Relaxed crystal structures

RuS2 (Pnnm), relaxed in r2SCAN:
{"group": "Pnnm", "cell": {"a": 4.564, "b": 5.648, "c": 3.579}, "sites": [["Ru", "2a", 0, 0, 0], ["S", "4g", 0.1969, 0.3824, 0]]}

CuF2 (P42/mnm), relaxed in r2SCAN:
{"group": "P4_2/mnm", "cell": {"a": 4.997, "c": 2.906}, "sites": [["Cu", "2a", 0, 0, 0], ["F", "4f", 0.321, 0.321, 0]]}

CrF2 (P42/mnm), relaxed in r2SCAN:
{"group": "P4_2/mnm", "cell": {"a": 5.211, "c": 3.056}, "sites": [["Cr", "2a", 0, 0, 0], ["F", "4f", 0.3252, 0.3252, 0]]}

HgCl2 (P42/mnm), relaxed in r2SCAN:
{"group": "P4_2/mnm", "cell": {"a": 5.611, "c": 5.493}, "sites": [["Hg", "2a", 0, 0, 0], ["Cl", "4f", 0.2912, 0.2912, 0]]}

HgCl2 (Pnnm), relaxed in r2SCAN:
{"group": "Pnnm", "cell": {"a": 4.289, "b": 6.517, "c": 6.1}, "sites": [["Hg", "2a", 0, 0, 0], ["Cl", "4g", 0.3446, 0.2715, 0]]}

RuS2 (Pbca), relaxed in r2SCAN:
{"group": "Pbca", "cell": {"a": 5.639, "b": 5.694, "c": 11.313}, "sites": [["Ru", "8c", 0.0007, 0.1814, 0.1276], ["S", "8c", 0.8866, 0.5723, 0.1789], ["S", "8c", 0.116, 0.8029, 0.0718]]}
